Relaxed surfaces of Li8NbO6 (P-1)

Miller indices refer to the conventional cell with roughly a = 5.4 Å, b = 5.5 Å, c = 6.0 Å, alpha = 91.0°, beta = 115.9°, gamma = 119.2°. A slab's termination, or an adsorbate's site, needn't be the most stable one. Unless it was free, the lattice is the bulk crystal's, which may come from another functional.

A (010) slab (32 Li, 4 Nb and 24 O atoms, net moment 2 μB), relaxed in r2SCAN with the first 30 atoms held:
60
Lattice="5.3323 0 0 -2.5752 5.3344 0 0 0 32.536" pbc="T T F"
Li -1.721 4.072 11.949
Li 1.789 2.665 11.985
O 3.556 2.136 12.463
Li 0.006 1.02 12.567
Li 1.064 4.47 13.172
O -0.765 5.104 13.164
O 1.068 2.582 13.816
Li -0.735 3.146 13.778
Nb 2.643 1.402 14.246
O 4.218 0.222 14.676
Li -1.886 4.993 14.714
O 3.476 3.035 15.327
Li 1.646 3.669 15.32
Li -0.052 1.784 15.925
O 1.73 0.669 16.029
Li 3.497 0.139 16.507
Li -0.9 4.067 16.543
O 0.867 3.538 17.021
Li 2.649 2.422 17.125
Li 0.95 0.538 17.73
O 4.453 1.171 17.723
Li 1.908 4.548 18.336
O -1.621 3.984 18.374
Nb -0.046 2.804 18.804
O 1.529 1.625 19.234
Li 3.332 1.06 19.272
O 0.787 4.437 19.886
Li -1.043 5.071 19.878
Li 2.591 3.187 20.483
O -0.959 2.071 20.588
Li 2.847 4.809 7.03
Li 1.034 2.466 7.241
O 1 0.748 8.004
Li 0.093 5.124 8.361
O 1.907 3.747 8.478
Li 3.752 2.89 8.569
Li 1.91 1.827 9.264
O 3.666 1.128 9.426
Nb -0.004 0.031 9.673
O -1.018 4.121 10.045
Li 0.791 3.601 10.153
O 0.802 1.645 10.768
Li -1.005 2.287 10.779
Li 2.728 0.424 11.349
O 1.841 4.56 11.469
Li 4.304 0.103 21.133
Li 0.782 1.55 21.053
O -1.853 4.905 21.577
Li -0.079 3.78 21.713
Li 3.62 1.931 22.274
O 1.795 2.603 22.306
Li 1.816 0.624 22.743
O 3.578 0.078 22.933
Nb 2.604 4.164 23.466
O -1.108 3.004 23.704
Li 0.767 2.281 23.963
O 0.728 0.373 24.258
Li 4.207 1.192 24.43
Li -0.157 4.461 24.538
O 1.552 3.679 24.89

A (10-1) slab (48 Li, 6 Nb and 36 O atoms), relaxed in r2SCAN with the first 30 atoms held:
90
Lattice="6.0047 0 0 -1.0865 9.7332 0 0 0 27.5785" pbc="T T F"
Li 0.903 4.535 11.827
Li 3.362 9.402 11.827
Li 4.004 1.99 11.904
Li 0.459 6.857 11.904
O 2.773 0.576 12.417
O 5.232 5.443 12.417
Li 3.357 4.194 12.642
Li -0.189 9.06 12.642
Li 0.002 1.77 13.044
O 1.378 3.163 13.015
Li 2.461 6.636 13.044
O 3.837 8.029 13.015
Li -0.368 3.939 13.622
Li 2.091 8.805 13.622
O 4.281 2.668 13.696
O 0.736 7.535 13.696
Nb 2.448 1.659 14.084
Nb 4.907 6.525 14.084
O 0.615 0.649 14.472
Li 1.719 4.245 14.546
O 3.074 5.516 14.472
Li 4.178 9.112 14.546
Li 4.895 1.548 15.124
Li 1.349 6.414 15.124
O 3.519 0.155 15.153
O -0.027 5.021 15.153
Li 3.999 3.99 15.526
Li 0.453 8.857 15.526
O 2.123 2.741 15.751
O 4.582 7.608 15.751
Li 5.443 0.207 6.982
Li 1.897 5.074 6.982
Li 4.211 2.87 7.242
Li 0.666 7.736 7.242
O 2.68 3.718 8.037
O -0.865 8.585 8.037
O 4.919 1.472 8.439
Li 1.04 2.564 8.432
O 1.374 6.338 8.439
Li 3.499 7.431 8.432
Li 3.366 0.162 8.622
Li -0.179 5.029 8.622
Li 3.218 2.29 9.227
Li -0.328 7.157 9.227
O 1.83 1.073 9.407
O 4.29 5.94 9.407
Nb 0.035 0.008 9.633
Nb 2.494 4.875 9.633
O 0.591 3.875 10
O 3.05 8.742 10
Li 5.266 2.592 10.072
Li 1.721 7.458 10.072
O 3.557 3.386 10.722
Li 4.925 4.746 10.725
O 0.011 8.253 10.722
Li 1.38 9.612 10.725
Li 1.537 2.303 11.088
Li 3.996 7.17 11.088
O 5.647 1.09 11.294
O 2.102 5.957 11.294
Li 0.884 1.359 16.263
Li 3.343 6.225 16.263
Li 0.387 3.652 16.356
Li 2.846 8.518 16.356
O 5.175 2.292 16.822
O 1.629 7.158 16.822
Li 3.348 1.075 17.009
Li -0.197 5.942 17.009
Li 2.416 3.482 17.437
Li 4.875 8.348 17.437
O 3.83 4.82 17.504
O 0.285 9.687 17.504
Li 5.603 0.801 17.964
Li 2.058 5.667 17.964
O 0.735 4.336 18.129
O 3.194 9.203 18.129
Nb 4.855 3.372 18.657
Nb 1.309 8.239 18.657
O 3.098 2.426 18.872
O -0.447 7.293 18.872
Li 1.553 1.02 19.162
Li 4.012 5.887 19.162
O -0.119 1.936 19.449
O 2.34 6.802 19.449
Li 1.435 3.233 19.57
Li 3.894 8.1 19.57
Li 3.922 0.875 19.699
Li 0.377 5.742 19.7
O 4.918 4.56 20.061
O 1.373 9.427 20.061

A (-212) slab (48 Li, 6 Nb and 36 O atoms), relaxed in r2SCAN:
90
Lattice="6.0047 0 0 2.4699 9.2134 0 0 0 28.2143" pbc="T T F"
Li 3.63 5.422 7.33
Li 3.092 2.496 7.376
Li 4.573 8.547 7.598
O 3.277 0.757 7.938
O 4.946 6.652 8.005
O 4.241 3.808 8.14
Li 7.019 8.555 8.076
O 1.852 5.832 8.222
Nb 6.133 4.943 8.311
Li 5.168 2.031 8.416
O 1.013 3.184 8.414
O 2.807 9.053 8.595
Li 1.601 1.326 8.739
Li 3.141 7.126 8.849
Li 2.555 4.201 9.046
Li 3.522 0.626 9.769
Li 5.285 7.04 9.828
Li 4.482 3.61 10.029
O 5.64 5.131 10.223
O 4.972 1.843 10.417
O 6.647 8.153 10.473
Li 0.929 2.866 10.638
Nb 2.481 9.208 10.563
O 1.832 1.08 10.744
Li 7.582 6.345 10.732
O 3.504 7.362 10.763
O 2.77 4.104 10.945
Li 3.998 5.619 11.156
Li 3.205 2.215 11.304
Li 4.908 8.599 11.446
Li 6.01 4.871 12.07
Li 5.287 2.018 12.27
Li 6.922 7.904 12.363
O 5.702 0.133 12.587
O 7.392 6.104 12.723
O 6.634 3.197 12.777
Nb 2.466 4.265 12.929
Li 3.356 7.197 12.891
Li 1.534 1.3 12.978
O 4.292 5.343 13.062
O 3.54 2.438 13.153
O 5.233 8.389 13.3
Li 4.002 0.662 13.543
Li 5.645 6.491 13.624
Li 4.911 3.675 13.783
Li 2.466 9.12 14.431
Li 1.731 6.303 14.59
Li 0.904 2.92 14.671
O 2.143 4.406 14.913
O 1.367 1.144 15.06
Li 3.374 2.281 15.236
O 3.084 7.452 15.151
Li 4.022 5.598 15.324
Nb 4.911 8.53 15.284
O 4.278 0.384 15.437
O 5.99 6.691 15.49
O 5.21 3.449 15.626
Li 5.624 1.564 15.944
Li 6.459 4.89 15.851
Li 7.372 7.924 16.144
Li 2.468 4.196 16.768
Li 1.702 1.367 16.91
Li 3.379 7.175 17.058
O 4.607 8.69 17.269
O 3.873 5.433 17.45
O 3.075 2.501 17.469
Li 5.801 6.451 17.482
Li 3.978 0.715 17.576
Nb 4.896 3.587 17.651
O 6.734 4.642 17.74
O 5.94 1.739 17.797
O 7.742 7.663 17.99
Li 2.894 9.184 18.184
Li 1.385 2.956 18.446
Li 2.092 5.754 18.386
Li 4.822 8.595 19.169
Li 4.236 5.669 19.365
Li 3.305 2.256 19.475
O 4.569 3.742 19.618
O 3.896 0.397 19.798
Li 5.738 1.547 19.797
Nb 7.248 7.851 19.902
O 5.525 6.964 19.992
Li 6.361 4.237 20.143
O 3.135 8.987 20.073
O 2.431 6.144 20.208
O 1.631 2.826 20.277
Li 2.804 4.249 20.617
Li 1.811 1.087 20.839
Li 3.747 7.373 20.884

A (010) slab (64 Li, 8 Nb and 48 O atoms), relaxed in r2SCAN:
120
Lattice="5.9235 0 0 -1.287 9.6039 0 0 0 33.0502" pbc="T T F"
Li 2.864 4.587 6.589
Li 0.429 7.351 7.237
O 2.332 3.715 8.101
O -0.928 8.336 8.211
Li 0.876 2.407 8.338
Li 3.373 7.267 8.297
Li 3.451 0.127 8.512
Li -0.333 4.901 8.499
O 5.007 1.41 8.749
O 1.196 6.24 8.789
Li 3.264 2.355 9.01
O 1.825 0.997 9.333
O 3.999 5.778 9.429
Li -0.457 7.002 9.44
Nb -1.174 9.593 9.578
Nb 2.253 4.825 9.652
O 2.946 8.704 10.061
O 0.506 3.89 10.153
Li 1.638 7.409 10.232
Li 5.209 2.511 10.263
O 3.357 3.369 10.728
Li 1.281 9.591 10.748
Li 4.751 4.698 10.784
O -0.13 8.241 10.823
Li 1.562 2.264 11.252
Li 3.795 6.952 11.394
O 5.721 1.105 11.455
O 2.019 5.922 11.476
Li 3.205 9.348 11.901
Li 3.931 2.023 11.987
Li 0.776 4.574 11.95
Li 0.318 6.861 12.025
O 2.738 0.674 12.472
O 4.991 5.485 12.467
Li -0.321 9.249 12.53
Li 3.19 4.33 12.617
Li -0.01 1.918 13.139
O 1.342 3.291 13.171
Li 2.253 6.679 13.2
O 3.62 8.041 13.164
O 4.188 2.728 13.788
Li -0.456 4.108 13.789
O 0.574 7.516 13.842
Li 1.885 8.894 13.759
Nb 2.444 1.815 14.242
Nb 4.741 6.619 14.256
O 0.693 0.91 14.655
Li 1.705 4.326 14.734
O 2.997 5.697 14.69
Li 4.033 9.136 14.692
O 3.552 0.357 15.314
Li 4.918 1.736 15.3
O -0.073 5.156 15.343
Li 1.297 6.516 15.335
Li 3.944 4.084 15.942
Li 0.346 8.868 15.896
O 2.172 2.949 16.032
O 4.481 7.76 16.026
Li 0.927 1.589 16.494
Li 3.24 6.394 16.518
Li 2.771 8.648 16.53
Li 0.447 3.848 16.555
O 5.126 2.488 17.016
O 1.529 7.281 17.022
Li 3.353 1.354 17.107
Li -0.259 6.173 17.153
O 1.447 0.281 17.706
Li 2.38 3.702 17.749
O 3.746 5.081 17.735
Li 4.714 8.525 17.713
Li 5.593 1.111 18.315
O 0.681 4.528 18.394
Li 1.977 5.905 18.356
O 3.013 9.344 18.359
Nb 4.854 3.623 18.807
Nb 1.27 8.423 18.793
O -0.487 7.526 19.207
Li 1.83 1.329 19.26
O 3.11 2.709 19.26
Li 4.126 6.148 19.29
Li 3.758 8.362 19.849
O 0.033 2.146 19.878
Li 1.385 3.52 19.91
O 2.391 7 19.884
Li 4.108 1.108 20.432
Li 0.408 5.792 20.518
O 4.56 4.763 20.577
O 1.019 9.556 20.581
Li -0.231 8.18 21.023
Li 0.598 0.863 21.098
Li 3.367 3.415 21.062
Li 2.806 5.693 21.148
O 1.577 4.332 21.594
O 3.992 9.119 21.572
Li 2.215 8.09 21.655
Li -0.188 3.174 21.796
O 0.217 6.801 22.226
Li 2.547 0.739 22.265
O 3.94 2.068 22.32
Li 4.73 5.451 22.301
Li 2.089 2.927 22.785
Li 4.373 7.632 22.817
O 0.868 1.548 22.896
O 3.065 6.337 22.988
Nb 5.044 0.612 23.397
Nb 1.261 5.449 23.47
Li 0.544 8.039 23.608
O 2.012 9.263 23.62
O -0.451 4.441 23.716
Li 4.033 3.082 24.038
O 2.291 4.027 24.299
O -1.109 8.802 24.259
Li 1.707 0.537 24.549
Li 3.847 5.31 24.537
Li 0.498 3.03 24.71
O 1.015 6.705 24.838
Li 2.638 7.774 24.752
O 4.965 1.723 24.947
Li -0.342 7.691 25.812
Li 4.431 0.849 26.458

A (-111) slab (48 Li, 6 Nb and 36 O atoms), relaxed in r2SCAN:
90
Lattice="6.0047 0 0 0.0217 10.9505 0 0 0 26.376" pbc="T T F"
Li 3.511 0.578 6.933
Li 3.523 6.052 6.932
O 5.025 1.293 7.62
Li 1.445 4.556 7.569
O 5.036 6.768 7.62
Li 1.457 10.029 7.569
Li 0.598 2.142 8.202
Li 4.302 3.036 8.233
Li 0.609 7.617 8.202
Li 4.314 8.511 8.233
O 3.2 4.823 8.577
O 3.211 10.299 8.577
O 5.989 4.119 8.734
O 6 9.594 8.734
Nb 4.866 0.313 9.247
Nb 4.876 5.788 9.246
Li 1.451 4.894 9.772
Li 1.461 10.369 9.773
O 0.595 1.106 9.906
O 0.606 6.581 9.906
O 3.943 1.992 9.953
O 3.954 7.467 9.954
Li 3.373 3.739 10.301
Li 3.384 9.215 10.301
Li 5.856 2.936 10.54
Li 5.866 8.41 10.54
Li 2.13 1.875 10.684
Li 2.14 7.351 10.684
O 4.534 5.006 11.121
O 4.545 10.482 11.121
O 1.68 3.78 11.298
O 1.69 9.256 11.299
Li 4.175 1.356 11.677
Li 4.185 6.83 11.677
Li 0.44 0.451 11.975
Li 0.45 5.926 11.974
Li 2.887 5.036 12.183
Li 2.898 10.512 12.183
O 2.403 1.339 12.586
O 5.535 2.186 12.623
O 2.414 6.814 12.586
O 5.546 7.66 12.623
Li 4.91 3.991 12.66
Li 4.921 9.466 12.659
Nb 1.362 3.079 13.188
Nb 1.373 8.554 13.188
Li 3.819 2.166 13.716
Li 3.829 7.642 13.716
O 3.194 3.972 13.753
O 0.32 4.819 13.79
O 3.204 9.448 13.753
O 0.331 10.294 13.79
Li 5.842 1.121 14.193
Li 5.852 6.596 14.193
Li 2.274 0.232 14.402
Li 2.284 5.706 14.401
Li 4.553 4.802 14.699
Li 4.565 10.278 14.699
O 1.044 2.377 15.078
O 1.055 7.852 15.077
O 4.194 1.151 15.255
O 4.205 6.626 15.255
Li 0.594 4.282 15.692
Li 0.605 9.757 15.692
Li 2.872 3.221 15.836
Li 2.884 8.698 15.836
Li 5.355 2.418 16.075
Li 5.366 7.893 16.075
O 4.785 4.166 16.423
O 4.796 9.641 16.422
O 2.129 5.052 16.47
O 2.139 10.527 16.47
Li 1.272 1.263 16.604
Li 1.284 6.739 16.603
Nb 3.852 0.369 17.13
Nb 3.863 5.844 17.129
O 2.739 2.039 17.642
O 2.75 7.514 17.642
O 5.529 1.334 17.799
O 5.539 6.809 17.799
Li 4.426 3.121 18.143
Li 4.436 8.597 18.143
Li 2.125 4.015 18.174
Li 2.136 9.491 18.174
Li 1.279 1.602 18.807
O 3.703 4.864 18.756
Li 1.288 7.079 18.807
O 3.714 10.34 18.756
Li 5.205 0.105 19.444
Li 5.217 5.579 19.443

A (20-1) slab (80 Li, 10 Nb and 60 O atoms, net moment 1.2 μB), relaxed in r2SCAN with the first 60 atoms held:
150
Lattice="10.6703 0 0 2.8939 10.5143 0 0 0 26.3802" pbc="T T F"
Li 5.044 1.218 10.979
Li 7.721 4.399 10.991
Li 6.491 6.475 10.979
Li 9.168 9.656 10.991
O 6.624 2.816 11.254
O 9.608 3.823 11.28
O 8.071 8.073 11.254
O 11.055 9.08 11.28
Li 8.512 2.24 11.544
Li 9.959 7.497 11.544
Li 9.741 0.165 11.556
Li 11.188 5.422 11.556
O 0.84 1.558 11.781
O 2.287 6.815 11.781
Li 1.868 3.208 12.013
Li 3.315 8.465 12.013
Li 2.776 1.123 12.056
Li 4.223 6.38 12.056
O 3.825 2.645 12.264
O 5.272 7.902 12.264
Nb 5.471 3.984 12.423
Nb 6.918 9.241 12.423
O 5.671 0.065 12.582
O 7.118 5.322 12.582
Li 6.719 1.587 12.79
Li 9.075 4.759 12.833
Li 8.166 6.844 12.79
Li 10.522 10.016 12.833
O 8.656 1.152 13.066
O 10.103 6.409 13.066
Li 0.984 0.47 13.302
Li 10.425 2.545 13.29
Li 2.431 5.727 13.302
Li 11.872 7.802 13.29
O 1.334 4.144 13.566
O 4.319 5.151 13.592
O 2.781 9.401 13.566
O 5.766 10.408 13.592
Li 4.452 1.492 13.868
Li 3.222 3.568 13.855
Li 5.899 6.75 13.868
Li 4.669 8.825 13.855
O 6.22 2.886 14.092
O 7.667 8.143 14.092
Li 7.248 4.536 14.324
Li 8.695 9.793 14.324
Li 8.157 2.451 14.367
Li 9.604 7.708 14.367
O 9.205 3.973 14.575
O 10.652 9.23 14.575
Nb 9.405 0.054 14.735
Nb 10.852 5.311 14.735
O 11.052 1.393 14.894
O 12.499 6.65 14.894
Li 2.338 0.83 15.145
Li 1.43 2.915 15.102
Li 3.785 6.087 15.145
Li 2.877 8.172 15.102
O 3.366 2.48 15.377
O 4.813 7.737 15.377
Li 3.334 1.672 6.143
O 4.735 2.805 6.512
Li 6.143 4.05 6.712
Li 5.639 9.607 6.991
Li 3.889 4.31 7.232
Li 0.733 2.538 7.469
O 3.916 0.409 7.572
O 5.367 5.498 7.721
Nb 5.402 1.643 7.868
Li 9.562 9.502 7.976
O 6.863 2.907 8.142
Li 8.461 3.828 8.07
Nb 6.813 6.775 8.115
Li 4.086 6.933 8.05
Li 10.265 7.342 8.147
O 8.407 7.969 8.194
O 5.544 8.225 8.187
O 10.294 3.716 8.542
O 11.397 8.915 8.578
Li 10.254 0.021 8.853
Li 11.862 5.068 8.869
Li 2.85 0.966 9.027
O 1.031 1.336 8.977
O 2.474 6.623 8.953
Li 7.282 9.565 9.034
O 6.182 0.382 9.307
Li 5.853 4.4 9.279
O 7.714 5.494 9.352
Li 7.335 1.98 9.673
Li 9.571 5.044 9.727
Li 8.706 7.156 9.824
Li 10.929 10.333 9.758
O 9.178 1.331 10.039
O 10.588 6.592 9.95
Nb 12.235 7.921 10.003
Nb 10.78 2.634 10.105
Li 5.104 8.625 10.124
O 3.04 9.218 10.294
O 1.669 3.929 10.361
Li 2.944 5.553 10.416
Li 1.339 0.19 10.53
Li 3.611 3.414 10.45
O 6.146 10.337 10.658
O 4.749 5.01 10.799
Li 5.198 3.939 15.544
Li 6.521 9.074 15.552
Li 6.398 1.825 15.733
Li 7.839 7.082 15.701
O 8.292 1.248 15.841
O 6.657 5.508 15.803
O 9.732 6.502 15.831
O 5.239 0.238 15.876
Li 11.225 7.746 16.149
Li 8.52 5.015 16.168
O 13.036 9.63 16.324
Li 10.069 10.231 16.269
Li 9.744 2.941 16.438
O 11.618 4.312 16.375
Li 2.896 3.821 16.622
Li 0.542 0.74 16.653
Li 2.013 5.939 16.685
Li 4.206 9.044 16.749
O 2.426 0.145 16.919
O 3.897 5.423 16.901
O 7.04 7.962 17.138
Nb 4.12 1.384 17.182
O 5.542 2.722 17.182
Nb 5.578 6.638 17.189
Li 8.344 9.312 17.446
Li 6.947 3.999 17.527
Li 8.956 0.701 17.587
Li 10.428 5.609 17.557
O 8.822 4.309 17.825
Li 12.202 8.919 17.831
Li 1.108 3.228 17.883
O 11.897 7.093 17.904
O 10.439 9.711 18.033
O 10.568 1.792 18.055
O 2.937 2.627 18.136
Li 4.602 4.11 18.243
O 4.545 7.913 18.201
Li 6.068 9.249 18.242
Li 1.667 1.187 18.527
O 6.104 5.423 18.526
Li 3.001 6.902 18.485
O 4.617 0.185 18.559
Li 10.503 7.951 18.801
Li 9.495 3.026 18.864
Li 7.959 5.59 18.911
Li 6.384 0.095 19.109

A (20-1) slab (80 Li, 10 Nb and 60 O atoms, net moment 0.9 μB), relaxed in r2SCAN with the first 60 atoms held:
150
Lattice="10.6703 0 0 2.8939 10.5143 0 0 0 26.3802" pbc="T T F"
Li 5.044 1.218 10.979
Li 7.721 4.399 10.991
Li 6.491 6.475 10.979
Li 9.168 9.656 10.991
O 6.624 2.816 11.254
O 9.608 3.823 11.28
O 8.071 8.073 11.254
O 11.055 9.08 11.28
Li 8.512 2.24 11.544
Li 9.959 7.497 11.544
Li 9.741 0.165 11.556
Li 11.188 5.422 11.556
O 0.84 1.558 11.781
O 2.287 6.815 11.781
Li 1.868 3.208 12.013
Li 3.315 8.465 12.013
Li 2.776 1.123 12.056
Li 4.223 6.38 12.056
O 3.825 2.645 12.264
O 5.272 7.902 12.264
Nb 5.471 3.984 12.423
Nb 6.918 9.241 12.423
O 5.671 0.065 12.582
O 7.118 5.322 12.582
Li 6.719 1.587 12.79
Li 9.075 4.759 12.833
Li 8.166 6.844 12.79
Li 10.522 10.016 12.833
O 8.656 1.152 13.066
O 10.103 6.409 13.066
Li 0.984 0.47 13.302
Li 10.425 2.545 13.29
Li 2.431 5.727 13.302
Li 11.872 7.802 13.29
O 1.334 4.144 13.566
O 4.319 5.151 13.592
O 2.781 9.401 13.566
O 5.766 10.408 13.592
Li 4.452 1.492 13.868
Li 3.222 3.568 13.855
Li 5.899 6.75 13.868
Li 4.669 8.825 13.855
O 6.22 2.886 14.092
O 7.667 8.143 14.092
Li 7.248 4.536 14.324
Li 8.695 9.793 14.324
Li 8.157 2.451 14.367
Li 9.604 7.708 14.367
O 9.205 3.973 14.575
O 10.652 9.23 14.575
Nb 9.405 0.054 14.735
Nb 10.852 5.311 14.735
O 11.052 1.393 14.894
O 12.499 6.65 14.894
Li 2.338 0.83 15.145
Li 1.43 2.915 15.102
Li 3.785 6.087 15.145
Li 2.877 8.172 15.102
O 3.366 2.48 15.377
O 4.813 7.737 15.377
Li 3.322 1.716 6.142
O 4.771 2.799 6.501
Li 6.161 4.048 6.715
Li 5.624 9.642 6.99
Li 3.877 4.304 7.14
Li 0.718 2.529 7.426
O 3.933 0.415 7.582
O 5.37 5.501 7.707
Nb 5.412 1.647 7.866
Li 4.074 6.921 8.033
Li 9.565 9.499 7.979
Li 8.454 3.855 8.073
Nb 6.8 6.79 8.113
Li 10.261 7.335 8.141
O 6.874 2.915 8.155
O 8.401 7.977 8.193
O 5.522 8.235 8.159
O 10.285 3.717 8.557
O 11.406 8.918 8.574
Li 11.902 5.019 8.809
Li 13.144 10.511 8.843
Li 2.841 0.985 9.006
O 1.011 1.317 8.979
O 2.469 6.614 8.958
Li 7.295 9.587 9.037
O 6.196 0.381 9.308
Li 5.852 4.403 9.264
O 7.71 5.504 9.353
Li 7.337 1.983 9.675
Li 9.578 5.049 9.738
Li 8.699 7.159 9.82
Li 10.93 10.331 9.763
O 9.184 1.337 10.043
O 10.583 6.605 9.955
Nb 12.231 7.917 10.001
Nb 10.778 2.626 10.086
Li 5.108 8.621 10.101
O 3.036 9.213 10.293
Li 3.614 3.404 10.439
O 1.657 3.918 10.364
Li 2.936 5.551 10.423
Li 1.34 0.184 10.532
O 6.148 10.339 10.658
O 4.743 4.997 10.807
Li 5.198 3.935 15.546
Li 6.519 9.074 15.551
Li 6.401 1.824 15.738
Li 7.84 7.081 15.701
O 8.293 1.255 15.846
O 6.657 5.506 15.805
O 9.733 6.5 15.831
O 5.24 0.24 15.877
Li 11.226 7.756 16.146
Li 8.524 5.012 16.171
O 13.038 9.622 16.333
Li 10.073 10.229 16.264
Li 9.735 2.909 16.416
O 11.618 4.314 16.37
Li 0.542 0.732 16.649
Li 2.896 3.821 16.623
Li 2.011 5.939 16.684
Li 4.203 9.043 16.75
O 2.429 0.143 16.918
O 3.894 5.426 16.903
O 7.042 7.96 17.139
Nb 4.119 1.384 17.181
O 5.541 2.724 17.183
Nb 5.578 6.639 17.189
Li 8.344 9.316 17.439
Li 6.946 4.002 17.526
Li 8.967 0.68 17.578
Li 10.43 5.604 17.554
O 8.823 4.318 17.834
Li 12.208 8.908 17.834
Li 1.102 3.221 17.873
O 11.892 7.082 17.91
O 10.437 9.702 18.029
O 10.567 1.785 18.051
O 2.934 2.627 18.134
Li 4.601 4.11 18.243
O 4.546 7.912 18.202
Li 6.069 9.25 18.241
Li 1.666 1.185 18.523
O 6.101 5.424 18.528
Li 3.003 6.891 18.48
O 4.618 0.186 18.559
Li 10.5 7.95 18.793
Li 9.488 3.015 18.851
Li 7.951 5.593 18.91
Li 6.387 0.101 19.098

A (1-10) slab (48 Li, 6 Nb and 36 O atoms), relaxed in r2SCAN:
90
Lattice="5.9235 0 0 -1.0597 9.8111 0 0 0 28.0381" pbc="T T F"
Li 4.561 3.553 6.584
Li -0.118 8.215 7.174
O 5.067 2.571 8
O 1.442 7.471 8.048
Li 5.069 0.64 8.189
Li 1.741 1.159 8.291
Li 1.579 5.499 8.266
Li 4.194 5.992 8.379
O 4.366 8.008 8.578
O 1.897 3.158 8.673
Li 3.556 2.321 9.058
O 3.435 0.266 9.185
O -0.061 5.164 9.293
Li 0.063 7.095 9.274
Nb 2.574 8.095 9.408
Nb 0.167 3.173 9.486
O 2.879 6.032 9.916
O 0.441 1.149 9.96
Li -0.857 9.068 10.04
Li 2.624 4.149 10.104
Li 2.138 0.283 10.568
O 4.328 3.198 10.614
Li 4.539 5.145 10.614
O 0.871 8.145 10.625
Li 4.535 0.825 11.067
Li 1.011 5.644 11.158
O 3.639 8.508 11.248
O 1.193 3.594 11.328
Li 0.868 1.77 11.749
Li 3.271 6.696 11.704
Li -0.481 7.649 11.849
Li 3.008 2.729 11.862
O 2.615 0.909 12.26
O 5.048 5.817 12.26
Li 1.722 8.66 12.431
Li 5.228 3.724 12.478
Li 4.146 9.146 12.945
O 5.47 1.282 13.008
Li 1.738 4.221 13.009
O 1.975 6.171 13
Li 1.252 0.376 13.548
Li 3.692 5.29 13.549
O 3.451 3.427 13.629
O -0.048 8.329 13.603
Nb 3.719 1.358 14.019
Nb 0.227 6.263 14.019
O 0.502 4.197 14.435
O 2.928 9.099 14.409
Li 0.262 2.339 14.49
Li 2.686 7.236 14.489
O 1.968 1.433 15.03
O 4.403 6.355 15.038
Li 4.64 8.306 15.029
Li 2.232 3.38 15.093
Li 4.656 3.866 15.607
Li 1.151 8.803 15.56
O 4.823 1.806 15.778
O 1.33 6.709 15.778
Li 0.936 4.877 16.189
Li 3.37 9.798 16.176
Li 0.646 0.945 16.289
Li 3.108 5.83 16.334
O -0.738 8.932 16.71
O 2.74 4.019 16.79
Li -0.556 6.882 16.88
Li 2.903 1.89 16.971
O -0.416 4.381 17.413
Li 1.84 7.381 17.424
O 2.05 9.329 17.424
Li 5.3 2.432 17.47
Li 3.754 8.378 17.934
Li 1.312 3.458 17.998
O 1.073 1.566 18.078
O 3.499 6.494 18.122
Nb 3.804 4.431 18.63
Nb 0.288 9.354 18.552
O 0.515 7.362 18.745
Li 0.392 5.431 18.764
O 4.003 2.449 18.853
Li 3.882 0.394 18.98
O 4.481 9.369 19.365
O 2.012 4.518 19.46
Li 5.697 1.557 19.747
Li 2.185 6.534 19.659
Li 2.369 2.075 19.849
Li 4.8 7.027 19.772
O 2.371 0.144 20.038
O 4.936 5.055 19.99
Li 0.573 4.312 20.864
Li 1.817 8.973 21.454

A (1-10) slab (48 Li, 6 Nb and 36 O atoms), relaxed in r2SCAN with the first 34 atoms held:
90
Lattice="5.9235 0 0 -1.0597 9.8111 0 0 0 27.7564" pbc="T T F"
O 1.222 3.597 11.442
O 3.654 8.503 11.442
Li 0.835 1.766 11.852
Li 3.267 6.672 11.852
Li 2.998 2.723 11.981
Li -0.494 7.628 11.981
O 2.611 0.892 12.391
O 5.043 5.798 12.391
Li 5.235 3.753 12.667
Li 1.743 8.658 12.667
O 5.466 1.292 13.147
Li 1.736 4.243 13.108
O 1.975 6.198 13.147
Li 4.168 9.149 13.108
Li 1.244 0.392 13.669
O 3.455 3.436 13.746
Li 3.676 5.298 13.669
O -0.036 8.342 13.746
Nb 3.719 1.358 14.148
Nb 0.227 6.263 14.148
O 0.491 4.184 14.549
O 2.923 9.09 14.549
Li 0.27 2.323 14.626
Li 2.702 7.228 14.626
O 1.972 1.423 15.148
O 4.404 6.328 15.148
Li 2.211 3.377 15.188
Li 4.642 8.283 15.188
Li 4.635 3.868 15.628
Li 1.143 8.773 15.628
O 4.827 1.823 15.904
O 1.336 6.729 15.904
Li 0.948 4.898 16.315
Li 3.38 9.803 16.315
Li 3.158 3.164 7.287
Li -0.334 8.069 7.287
Li -0.385 4.191 7.354
Li 2.047 9.097 7.354
O 4.836 2.644 8.092
O 1.345 7.55 8.092
Li 5.063 0.76 8.459
Li 1.651 1.115 8.54
Li 1.571 5.665 8.459
Li 4.083 6.02 8.54
O 1.876 3.072 8.706
O 4.308 7.977 8.706
O 3.325 0.268 9.176
O -0.167 5.174 9.176
Li 3.5 2.188 9.33
Li 0.008 7.094 9.33
Nb 0.109 3.123 9.653
Nb 2.541 8.029 9.653
O 0.384 1.044 10.057
O 2.816 5.95 10.057
Li 2.602 4.099 10.174
Li -0.889 9.004 10.174
Li 2.114 0.226 10.699
Li 4.546 5.132 10.699
O 4.303 3.19 10.756
O 0.811 8.096 10.756
Li 4.552 0.748 11.277
Li 1.06 5.653 11.276
Li 0.676 0.93 16.449
Li 3.108 5.835 16.449
O 2.774 4.024 16.859
O -0.718 8.93 16.859
Li 2.937 1.893 17.072
Li -0.555 6.799 17.072
Li 5.334 2.478 17.546
Li 1.842 7.384 17.546
O -0.369 4.428 17.597
O 2.063 9.334 17.597
Li 1.341 3.506 18.022
Li 3.773 8.412 18.022
O 1.071 1.627 18.198
O 3.503 6.533 18.198
Nb 3.833 4.424 18.739
Nb 0.341 9.33 18.738
O 4.091 2.445 18.972
O 0.6 7.351 18.971
Li 3.88 0.34 19.223
Li 0.389 5.246 19.223
O 2.06 4.418 19.507
O 4.492 9.323 19.507
Li 5.712 1.541 19.663
Li 2.221 6.447 19.663
Li 2.373 2.166 19.761
Li 4.805 7.072 19.761
O 2.291 0.289 20.149
O 4.723 5.195 20.148
